Relaxed structures from a DFT study of these cases:
- Ge on Ga's site with added H near the interface of amorphous HfO2 on amorphous InGa3Zn2O8
- Ge on Ga's site near the interface of amorphous HfO2 on amorphous InGa3Zn2O8

They can include metastable forms and reference structures, such as a clean host or a free molecule. Learned potentials proposed many of the starting structures, and made any amorphous part.

A periodic cell (Ga29GeHHf40In10O160Zn20, charge +2), relaxed in r2SCAN:
261
Lattice="11 0 0 0 11 0 0 0 25.96" pbc="T T T"
O 6.263 8.407 0.01
Ga 0.864 4.848 0.181
O 0.628 1.331 0.383
Ga 1.803 9.369 0.549
O 4.514 5.736 0.736
O 4.267 10.979 0.665
O 0.471 8.114 0.867
O 3.427 8.447 0.91
Zn 4.769 1.876 0.973
O 10.276 5.842 0.952
In 9.75 2.421 1.086
O 7.711 9.95 1.318
Zn 7.29 0.836 1.702
O 1.823 5.509 1.677
O 7.183 5.845 1.702
Zn 7.081 7.958 1.762
In 9.801 9.79 1.815
Zn 5.698 4.562 2.028
O 1.067 10.378 1.96
Ga 1.417 1.285 2.124
O 6.222 2.608 2.13
Ga 4.493 9.752 2.083
O 3.167 2.012 2.184
Ga 0.511 6.782 2.274
O 9.017 7.768 2.346
O 0.609 3.021 2.393
In 3.468 6.745 2.441
O 9.353 0.843 2.47
Ga 8.906 5.613 2.506
O 8.934 3.722 2.557
Zn 2.617 3.828 2.688
O 5.234 8.053 2.84
O 5.779 0.034 2.968
O 1.72 7.846 3.174
O 4.243 4.85 3.365
O 3.367 10.134 3.507
Zn 7.546 2.888 3.572
O 10.599 5.801 3.569
Zn 4.065 0.988 3.687
Ga 1.521 9.655 3.738
Ga 0.155 4.064 3.875
O 10.318 9.62 4.002
O 1.183 0.742 4.098
O 8.193 6.026 4.289
Ga 6.753 10.592 4.437
In 10.093 0.776 4.489
In 9.069 7.929 4.488
O 1.888 4.243 4.595
Ga 5.452 7.819 4.679
O 7.095 8.832 4.718
O 3.492 6.852 4.838
O 8.039 0.887 4.949
O 10.245 2.947 5.033
O 6.671 3.487 5.134
Ga 3.483 5.002 5.139
O 3.7 1.945 5.261
Ga 7.235 5.153 5.525
O 1.623 9.296 5.613
O 5.88 6.362 5.692
O 5.855 0.193 5.946
In 1.911 1.278 6.017
Zn 5.081 2.872 6.129
Ga 2.756 7.978 6.059
O 4.567 8.633 6.332
O 9.73 7.891 6.481
O 10.819 0.321 6.607
Ga 7.417 1.054 6.724
Zn 0.005 9.32 6.667
Ga 10.445 3.377 6.79
O 4.062 4.472 6.85
Ga 4.712 10.335 7.055
O 1.085 2.701 7.328
O 10.55 5.127 7.322
O 7.949 5.176 7.265
O 3.027 0.003 7.403
Zn 5.705 7.211 7.363
O 6.288 2.265 7.565
O 9.085 2.317 7.568
Ga 9.155 6.571 7.601
O 2.085 7.296 7.646
O 8.264 10.746 7.821
Zn 1.148 5.63 8.076
Ga 9.874 0.651 8.194
O 7.394 7.606 8.28
In 7.665 3.57 8.613
O 5.705 10.311 8.602
O 0.423 9.724 8.691
Ga 4.259 4.586 8.761
O 4.603 6.582 8.832
Ga 7.394 9.392 8.855
Ga 2.191 10.324 8.891
Zn 5.483 1.419 9.143
Zn 1.768 2.628 9.059
O 3.776 2.821 9.196
O 10.085 6.874 9.294
Ga 2.935 7.303 9.333
O 6.036 4.564 9.625
O 2.386 5.448 9.627
O 3.357 9.095 9.652
O 1.988 0.774 9.98
O 9.907 0.937 10.034
O 7.192 2.02 10.045
Ga 10.635 8.765 10.06
In 6.316 6.613 10.181
O 8.874 9.313 10.188
O 8.898 4.2 10.365
O 6.396 8.789 10.513
Ge 9.482 5.841 10.645
O 1.241 7.696 10.604
O 0.956 3.2 10.707
H 0.894 6.787 10.686
Ga 4.815 9.811 10.7
O 4.908 0.633 10.791
Ga 8.308 0.913 11.011
Zn 0.52 0.507 11.14
In 3.413 1.929 11.23
O 8.146 6.747 11.247
Zn 7.068 3.392 11.486
Ga 1.824 4.681 11.504
O 10.917 5.532 11.607
O 3.526 3.957 11.736
Ga 7.877 8.859 11.748
O 5.028 6.673 11.821
O 0.152 9.603 11.832
In 10.2 3.133 12.068
O 7.656 10.699 12.231
O 4.44 9.335 12.413
O 8.312 2.13 12.455
Ga 4.698 5.069 12.536
Ga 1.106 8.098 12.631
O 10.936 1.278 12.797
O 2.047 6.352 12.824
O 2.759 0.929 12.918
O 6.221 4.147 12.935
O 1.2 3.759 13.241
Zn 5.623 8.015 13.206
O 7.535 8.183 13.378
O 10.538 7.478 13.461
Zn 10.387 10.435 13.477
Zn 3.473 10.241 13.701
O 9.657 4.275 13.762
Hf 0.202 5.577 13.899
Hf 7.371 0.807 14.117
Hf 1.508 1.946 14.103
O 2.089 8.646 14.128
O 4.301 5.27 14.376
Zn 8.845 7.407 14.582
O 5.682 2.047 14.68
O 8.93 10.687 14.72
Hf 3.164 6.939 14.769
Hf 5.777 4.047 15.035
O 4.891 7.968 14.989
O 0.593 10.92 15.039
O 8.409 2.144 15.32
O 6.112 10.632 15.263
O 1.632 5.66 15.371
O 2.934 2.436 15.481
O 0.235 2.358 15.649
O 7.368 5.074 15.565
O 10.063 5.947 15.624
O 3.304 10.588 15.575
Hf 9.172 4.056 15.836
Hf 9.923 0.885 16.096
Hf 4.578 1.034 16.126
O 7.915 7.873 16.191
Hf 1.511 9.504 16.21
Hf 6.149 8.889 16.463
O 2.66 7.689 16.623
O 10.974 8.116 16.691
O 5.397 3.949 16.99
Hf 1.797 3.039 17.15
O 10.962 4.157 17.107
Hf 0.695 6.234 17.122
O 5.455 7.203 17.545
O 10.209 10.4 17.455
O 5.935 1.226 17.599
O 8.436 4.292 17.704
Hf 6.859 5.669 17.791
Hf 9.135 8.518 17.751
O 9.489 1.85 17.86
O 3.487 1.921 17.878
O 7.522 9.763 17.868
O 2.168 10.092 17.921
O 2.196 4.855 18.019
O 4.958 9.723 17.962
O 1.025 1.769 18.486
Hf 3.667 8.105 18.463
O 8.236 6.876 18.688
Hf 5.275 2.874 18.792
Hf 10.038 3.666 18.927
O 10.74 5.792 18.924
O 1.637 7.529 18.992
Hf 10.072 0.427 19.232
Hf 6.41 10.971 19.225
Hf 2.678 0.528 19.323
O 6.062 4.805 19.386
O 10.129 8.48 19.541
O 3.823 6.487 19.69
O 6.915 2.12 19.783
Hf 1.772 5.638 19.946
O 4.627 0.957 19.979
O 3.246 9.447 20.106
O 8.367 10.825 20.114
O 0.77 10.822 20.177
O 0.728 3.899 20.304
O 8.84 4.549 20.274
O 9.865 2.09 20.436
O 4.195 3.463 20.429
Hf 9.455 6.523 20.465
Hf 0.96 8.801 20.535
O 6.139 9.773 20.926
O 2.36 1.633 21.113
Hf 4.738 5.343 21.181
Hf 7.597 3.266 21.293
O 0.402 6.807 21.278
O 8.049 7.708 21.321
Hf 0.549 2.288 21.535
O 2.653 5.597 21.757
Hf 8.097 9.652 21.809
Hf 4.37 9.063 21.87
O 10.276 9.477 21.936
Hf 4.208 2.029 22.001
O 6.634 4.92 21.97
O 5.289 7.197 22.02
O 2.28 8.45 22.154
O 6.224 2.15 22.503
O 9.132 5.739 22.491
O 4.227 10.981 22.52
O 8.713 2.807 22.918
O 4.243 3.983 22.898
Hf 7.227 6.697 22.953
O 0.485 3.482 23.121
Hf 1.628 6.775 23.088
O 0.43 0.94 23.225
O 7.164 8.734 23.477
O 8.666 10.773 23.489
Hf 10.663 10.159 23.747
Hf 9.668 4.369 23.852
O 3.17 1.73 24.016
O 0.337 8.214 23.985
O 4.261 8.933 24.016
Hf 7.106 2.207 24.406
O 3.091 6.358 24.417
O 0.301 5.795 24.513
O 5.784 5.97 24.464
Hf 3.923 10.873 24.556
O 6.068 0.323 24.702
Hf 1.272 2.178 24.666
Hf 4.137 4.481 24.784
O 8.443 6.657 24.752
O 8.025 3.955 25.022
O 1.913 10.313 24.954
Hf 7.492 9.955 25.143
Hf 4.622 7.463 25.348
O 5.425 3.009 25.408
Hf 10.183 7.362 25.397
O 10.669 3.497 25.522
O 2.327 3.821 25.48
O 9.596 9.427 25.498
Zn 7.206 5.5 25.795
O 8.211 1.302 25.892

A periodic cell (Ga29GeHHf40In10O160Zn20, charge +4), relaxed in r2SCAN:
261
Lattice="11 0 0 0 11 0 0 0 25.96" pbc="T T T"
O 6.321 8.385 0.011
Ga 0.866 4.849 0.197
O 0.612 1.335 0.378
Ga 1.814 9.36 0.544
O 4.538 5.735 0.718
O 4.295 10.991 0.652
O 0.478 8.106 0.866
O 3.452 8.453 0.892
Zn 4.752 1.899 0.965
O 10.276 5.846 0.97
In 9.736 2.422 1.086
O 7.656 9.959 1.334
Zn 7.247 0.838 1.711
O 1.847 5.514 1.674
O 7.196 5.861 1.692
Zn 7.094 7.954 1.76
In 9.823 9.796 1.807
O 1.079 10.382 1.939
Ga 1.413 1.298 2.124
O 6.24 2.598 2.123
Zn 5.725 4.565 2.065
Ga 4.507 9.765 2.073
O 3.167 2.032 2.175
Ga 0.541 6.777 2.279
O 8.98 7.802 2.316
O 0.598 3.04 2.39
In 3.497 6.761 2.442
O 9.32 0.826 2.453
O 8.886 3.706 2.54
Ga 8.919 5.593 2.511
Zn 2.637 3.846 2.694
O 5.256 8.076 2.835
O 5.795 0.064 2.977
O 1.746 7.862 3.153
O 4.265 4.88 3.361
O 3.383 10.157 3.485
Zn 7.576 2.822 3.634
O 10.604 5.807 3.565
Zn 4.064 1.008 3.689
Ga 1.533 9.669 3.726
Ga 0.19 4.076 3.904
O 10.326 9.611 3.966
O 1.184 0.746 4.066
O 8.187 6.037 4.263
In 10.095 0.771 4.489
In 9.066 7.939 4.487
Ga 6.753 10.621 4.47
O 1.926 4.275 4.572
Ga 5.459 7.856 4.695
O 7.108 8.859 4.695
O 3.502 6.893 4.843
O 8.027 0.95 4.927
O 10.244 2.948 5.012
O 6.613 3.518 5.097
Ga 3.51 5.045 5.156
O 3.69 1.939 5.267
Ga 7.219 5.163 5.505
O 1.654 9.336 5.597
O 5.892 6.394 5.694
O 5.887 0.194 5.994
In 1.915 1.198 6.025
Ga 2.781 8.017 6.091
Zn 5.065 2.872 6.15
O 4.595 8.653 6.356
O 10.815 0.297 6.547
O 9.751 7.88 6.46
Zn 0.036 9.295 6.666
Ga 7.465 1.068 6.757
Ga 10.45 3.347 6.785
O 4.088 4.5 6.847
Ga 4.761 10.334 7.129
O 7.948 5.155 7.23
O 1.063 2.62 7.321
O 10.553 5.109 7.258
O 3.07 0.013 7.425
Zn 5.678 7.182 7.396
O 9.078 2.272 7.543
O 6.291 2.276 7.564
Ga 9.15 6.551 7.565
O 2.064 7.375 7.665
O 8.312 10.709 7.792
Zn 1.048 5.757 8.126
Ga 9.929 0.594 8.191
O 7.416 7.577 8.258
In 7.682 3.576 8.6
O 0.421 9.804 8.661
O 5.78 10.343 8.666
Ga 4.218 4.628 8.774
Ga 7.477 9.358 8.848
O 4.576 6.607 8.884
Ga 2.222 10.338 8.915
Zn 1.761 2.635 9.041
Zn 5.454 1.509 9.162
O 3.782 2.834 9.18
O 10.179 6.809 9.223
Ga 2.872 7.36 9.395
O 6.046 4.566 9.63
O 2.385 5.43 9.562
O 3.469 9.15 9.593
O 1.973 0.783 9.995
O 9.905 0.95 10.024
O 7.196 2.012 10.029
Ga 10.759 8.707 10.027
In 6.336 6.602 10.191
O 8.969 9.24 10.153
O 8.95 4.176 10.308
O 6.468 8.763 10.511
Ge 9.565 5.808 10.583
O 1.36 7.811 10.554
Ga 4.913 9.866 10.63
O 1.014 3.205 10.72
O 4.891 0.701 10.798
Ga 8.315 0.9 11
Zn 0.493 0.444 11.129
In 3.345 1.974 11.242
O 8.232 6.723 11.201
Ga 1.821 4.797 11.369
Zn 7.045 3.379 11.453
O 10.909 5.451 11.649
O 3.502 4.013 11.696
Ga 7.954 8.817 11.717
O 5.086 6.696 11.87
O 0.125 9.588 11.861
In 10.216 3.124 12.034
O 7.711 10.646 12.215
O 8.284 2.118 12.444
Ga 1.285 8.07 12.423
O 4.612 9.437 12.398
Ga 4.679 5.078 12.53
O 10.91 1.263 12.779
O 2.094 6.3 12.795
O 2.745 0.931 12.929
O 6.209 4.14 12.904
H 9.818 7.665 13.018
Zn 5.714 8.06 13.19
O 1.201 3.711 13.292
O 10.689 7.494 13.399
O 7.693 8.067 13.378
Zn 10.366 10.416 13.47
Zn 3.492 10.248 13.636
O 9.656 4.259 13.754
Hf 0.267 5.492 13.875
O 2.154 8.622 14.018
Hf 7.349 0.803 14.087
Hf 1.453 1.9 14.111
O 4.324 5.244 14.39
O 5.637 2.039 14.675
Zn 8.327 6.805 14.734
Hf 3.2 6.935 14.74
O 8.901 10.688 14.707
Hf 5.827 4.036 14.992
O 4.955 7.94 14.962
O 0.569 10.941 15.066
O 8.339 2.134 15.32
O 6.101 10.631 15.261
O 7.443 5.119 15.411
O 1.659 5.673 15.364
O 2.866 2.372 15.519
O 3.316 10.549 15.537
O 0.092 2.405 15.604
O 10.08 5.924 15.57
Hf 9.278 3.959 15.826
Hf 9.869 0.863 16.088
Hf 4.561 1.019 16.122
Hf 1.546 9.511 16.168
O 7.798 7.747 16.324
Hf 6.114 8.918 16.487
O 2.664 7.708 16.587
O 10.966 8.139 16.692
O 5.501 4.013 16.968
O 10.993 4.179 17.113
Hf 0.699 6.267 17.094
Hf 1.799 3.052 17.163
O 10.139 10.419 17.482
O 5.929 1.255 17.594
O 8.446 4.37 17.629
O 5.385 7.245 17.582
O 9.474 1.905 17.844
Hf 6.866 5.747 17.78
Hf 9.13 8.527 17.754
O 3.497 1.968 17.902
O 7.5 9.775 17.858
O 2.157 10.108 17.895
O 2.214 4.875 18.022
O 4.92 9.784 17.951
Hf 3.637 8.146 18.449
O 1.011 1.765 18.47
O 8.222 6.908 18.75
Hf 5.29 2.924 18.762
Hf 10.016 3.707 18.913
O 10.738 5.819 18.906
O 1.631 7.546 18.98
Hf 6.406 0.006 19.222
Hf 10.072 0.478 19.223
Hf 2.671 0.546 19.318
O 6.037 4.884 19.369
O 10.127 8.49 19.541
O 3.807 6.532 19.714
O 6.909 2.154 19.779
Hf 1.765 5.649 19.927
O 4.623 0.967 19.991
O 3.225 9.469 20.106
O 8.368 10.85 20.108
O 8.795 4.58 20.23
O 0.76 10.841 20.168
O 0.707 3.922 20.291
O 9.832 2.138 20.447
O 4.214 3.483 20.412
Hf 9.463 6.539 20.458
Hf 0.954 8.823 20.534
O 6.146 9.788 20.931
O 2.343 1.672 21.096
Hf 4.76 5.356 21.166
Hf 7.631 3.266 21.299
O 0.416 6.821 21.276
O 8.072 7.729 21.338
Hf 0.529 2.323 21.542
O 2.672 5.607 21.747
Hf 8.109 9.673 21.798
Hf 4.37 9.073 21.86
O 10.288 9.499 21.941
Hf 4.199 2.032 21.969
O 6.646 4.917 21.963
O 5.311 7.209 22.019
O 2.281 8.459 22.162
O 9.14 5.71 22.449
O 6.215 2.171 22.5
O 4.204 10.989 22.505
O 4.241 4.002 22.884
Hf 7.239 6.691 22.933
O 8.698 2.825 22.958
O 0.465 3.508 23.131
Hf 1.619 6.788 23.087
O 0.427 0.955 23.221
O 7.213 8.725 23.501
O 8.67 10.792 23.492
Hf 10.673 10.171 23.754
Hf 9.639 4.405 23.899
O 3.158 1.743 24.006
O 0.323 8.217 23.989
O 4.295 8.947 24.01
Hf 7.085 2.199 24.395
O 3.106 6.377 24.41
O 0.312 5.807 24.533
O 5.801 5.976 24.451
Hf 3.91 10.889 24.541
O 6.057 0.324 24.66
Hf 1.26 2.195 24.66
O 8.493 6.529 24.716
Hf 4.127 4.489 24.787
O 1.909 10.306 24.945
O 8.028 3.899 25.102
Hf 7.494 9.98 25.121
Hf 4.633 7.468 25.33
O 5.412 3.01 25.392
Hf 10.179 7.362 25.408
O 10.668 3.505 25.535
O 2.326 3.831 25.478
O 9.578 9.426 25.517
Zn 7.179 5.468 25.792
O 8.164 1.233 25.913

A periodic cell (Ga29GeHHf40In10O160Zn20), relaxed in r2SCAN:
261
Lattice="11 0 0 0 11 0 0 0 25.96" pbc="T T T"
Ga 0.851 4.894 0.171
O 0.626 1.422 0.463
Ga 1.812 9.385 0.551
O 4.325 10.963 0.635
O 4.517 5.739 0.718
O 0.534 8.076 0.793
O 10.262 5.852 0.944
O 3.44 8.462 0.889
Zn 4.814 1.859 0.961
In 9.701 2.442 1.068
O 7.706 9.963 1.31
O 1.825 5.583 1.639
Zn 7.3 0.848 1.73
O 7.204 5.862 1.7
Zn 7.114 7.968 1.765
In 9.797 9.83 1.845
O 1.036 10.383 1.936
Zn 5.731 4.569 2.033
O 3.202 1.989 2.129
O 6.231 2.621 2.117
Ga 4.529 9.779 2.088
Ga 1.425 1.315 2.188
Ga 0.465 6.82 2.266
O 9.08 7.803 2.329
Zn 2.683 3.86 2.387
In 3.449 6.816 2.422
O 9.358 0.875 2.466
O 0.793 3.142 2.537
O 8.881 3.686 2.538
Ga 8.914 5.56 2.535
O 5.285 8.087 2.787
O 5.785 0.058 2.981
O 1.67 7.882 3.167
O 4.172 4.819 3.28
O 3.354 10.168 3.464
Zn 7.527 2.839 3.634
O 10.597 5.797 3.562
Zn 4.075 1.02 3.707
Ga 1.502 9.689 3.736
Ga 0.339 4.163 4.032
O 10.308 9.664 4.023
O 1.184 0.747 4.077
O 8.166 6.053 4.269
In 10.086 0.824 4.515
In 9.081 7.944 4.494
Ga 6.751 10.615 4.466
O 3.591 6.961 4.688
Ga 5.471 7.826 4.653
O 7.103 8.844 4.714
O 8.008 0.973 4.93
O 10.32 2.985 5.046
O 1.851 4.685 5.026
O 6.582 3.547 5.123
Ga 3.7 5.098 5.087
O 3.639 2.048 5.218
Ga 7.269 5.165 5.556
O 1.647 9.326 5.606
O 5.808 6.286 5.654
O 5.833 0.229 5.951
In 1.915 1.24 6.047
Ga 2.783 7.986 6.001
Zn 5.007 2.904 6.2
O 4.584 8.649 6.298
O 9.784 7.864 6.461
O 10.828 0.361 6.605
Zn 0.008 9.338 6.647
Ga 7.408 1.092 6.748
Ga 10.425 3.332 6.843
O 3.883 4.523 6.917
Zn 1.688 5.12 6.983
Ga 4.713 10.331 7.07
O 1.163 2.78 7.309
O 10.759 5.073 7.29
O 8.075 5.18 7.251
Zn 5.685 7.219 7.33
O 3.029 0.007 7.416
Ga 9.48 6.42 7.534
O 2.139 7.062 7.461
O 6.263 2.304 7.577
O 9.067 2.301 7.602
O 8.252 10.748 7.809
Ga 9.873 0.609 8.235
O 7.281 7.645 8.306
In 7.637 3.601 8.636
O 5.684 10.346 8.617
O 0.373 9.728 8.671
O 4.609 6.582 8.797
Ga 4.222 4.61 8.909
Ga 7.357 9.404 8.863
Ga 2.163 10.299 8.887
Zn 1.758 2.628 9.08
Zn 5.468 1.399 9.175
O 3.793 2.789 9.223
Ga 2.851 7.192 9.209
O 10.015 6.885 9.311
O 3.313 9.012 9.568
O 6.034 4.568 9.721
O 2.575 5.405 9.797
O 1.968 0.741 9.993
Ga 10.586 8.732 10.029
O 9.896 0.97 10.081
O 7.163 2.021 10.066
In 6.325 6.666 10.13
O 8.842 9.354 10.207
O 8.883 4.192 10.405
H 0.852 6.753 10.591
O 1.194 7.665 10.557
O 6.361 8.821 10.563
Ge 9.457 5.849 10.666
Ga 4.729 9.751 10.684
O 4.893 0.566 10.832
O 1.032 3.16 10.78
Ga 8.273 0.906 11.022
Zn 0.502 0.503 11.171
In 3.409 1.889 11.22
O 8.134 6.766 11.296
Zn 7.09 3.43 11.497
Ga 1.906 4.7 11.493
O 10.896 5.489 11.624
O 5.09 6.641 11.832
Ga 7.853 8.869 11.762
O 0.158 9.602 11.829
O 3.555 3.868 11.881
In 10.218 3.122 12.043
O 7.637 10.711 12.274
O 4.292 9.232 12.383
O 8.317 2.124 12.48
Ga 4.765 5.037 12.514
Ga 1.114 8.097 12.587
O 2.044 6.374 12.827
O 10.992 1.3 12.877
O 2.798 0.933 12.963
O 6.269 4.126 13.014
Zn 5.592 8.008 13.18
O 1.232 3.82 13.28
O 10.534 7.496 13.449
O 7.495 8.227 13.409
Zn 10.39 10.419 13.478
Zn 3.443 10.222 13.689
O 9.681 4.241 13.786
Hf 0.185 5.593 13.875
Hf 7.402 0.834 14.111
Hf 1.603 2.049 14.077
O 2.067 8.629 14.143
O 4.285 5.276 14.359
Zn 8.863 7.495 14.553
O 5.723 2.043 14.722
Hf 3.152 6.929 14.736
O 8.911 10.689 14.738
O 4.876 7.971 14.989
Hf 5.699 4.036 15.056
O 0.49 10.743 15.086
O 8.491 2.159 15.33
O 6.104 10.632 15.272
O 1.615 5.672 15.354
O 3.059 2.521 15.48
O 7.292 5.087 15.603
O 10.038 5.976 15.616
O 3.276 10.608 15.566
O 0.455 2.17 15.737
Hf 9.095 4.118 15.807
Hf 9.953 0.854 16.103
Hf 4.594 1.007 16.124
O 7.926 7.898 16.178
Hf 1.536 9.457 16.192
Hf 6.144 8.88 16.434
O 2.672 7.651 16.63
O 10.972 8.109 16.731
O 5.384 3.958 17.042
O 10.938 4.115 17.033
Hf 0.671 6.211 17.089
Hf 1.828 3.005 17.151
O 10.112 10.394 17.509
O 5.942 1.22 17.615
O 5.461 7.197 17.556
O 8.423 4.28 17.714
Hf 6.831 5.644 17.809
Hf 9.118 8.51 17.758
O 9.52 1.843 17.879
O 3.483 1.877 17.879
O 4.929 9.724 17.931
O 7.476 9.719 17.904
O 2.143 10.091 17.928
O 2.167 4.838 18.012
Hf 3.671 8.093 18.45
O 1.037 1.8 18.561
O 8.224 6.856 18.685
Hf 5.266 2.854 18.808
Hf 10.049 3.654 18.895
O 10.74 5.767 18.9
O 1.644 7.523 19.002
Hf 6.399 10.954 19.222
Hf 10.064 0.436 19.26
Hf 2.658 0.516 19.328
O 6.064 4.779 19.426
O 10.124 8.445 19.551
O 3.827 6.464 19.676
O 6.91 2.107 19.791
Hf 1.773 5.633 19.931
O 4.613 0.953 19.991
O 3.253 9.432 20.104
O 8.352 10.82 20.116
O 8.842 4.535 20.249
O 0.765 10.801 20.185
O 0.713 3.917 20.331
O 4.16 3.459 20.424
Hf 9.455 6.508 20.445
O 9.848 2.099 20.466
Hf 0.957 8.784 20.52
O 6.129 9.764 20.935
O 2.34 1.625 21.143
Hf 4.736 5.335 21.181
Hf 7.612 3.267 21.279
O 0.402 6.798 21.271
O 8.044 7.695 21.307
Hf 0.539 2.317 21.556
O 2.652 5.601 21.749
Hf 8.092 9.639 21.804
Hf 4.361 9.06 21.869
O 10.257 9.484 21.926
Hf 4.196 2.029 21.997
O 6.636 4.911 21.976
O 5.285 7.193 22.016
O 2.274 8.453 22.153
O 6.219 2.154 22.486
O 9.136 5.722 22.453
O 4.208 10.982 22.515
O 8.704 2.831 22.931
O 4.238 3.987 22.893
Hf 7.236 6.685 22.939
Hf 1.63 6.776 23.079
O 0.485 3.497 23.154
O 0.404 0.962 23.259
O 7.201 8.714 23.483
O 8.654 10.784 23.473
Hf 10.643 10.166 23.734
Hf 9.644 4.404 23.877
O 3.161 1.746 24.024
O 0.324 8.224 23.96
O 4.258 8.939 24.016
Hf 7.106 2.199 24.385
O 3.105 6.363 24.398
O 0.303 5.812 24.502
O 5.796 5.962 24.456
Hf 3.917 10.882 24.551
O 6.065 0.323 24.654
Hf 1.267 2.188 24.698
O 8.485 6.557 24.712
Hf 4.144 4.486 24.783
O 1.902 10.361 24.967
O 8.033 3.922 25.066
Hf 7.49 9.974 25.146
Hf 4.641 7.467 25.347
O 5.43 3.007 25.378
Hf 10.18 7.385 25.389
O 10.668 3.522 25.536
O 2.333 3.837 25.52
O 9.587 9.426 25.48
Zn 7.207 5.488 25.801
O 8.203 1.265 25.864
O 6.304 8.385 25.938
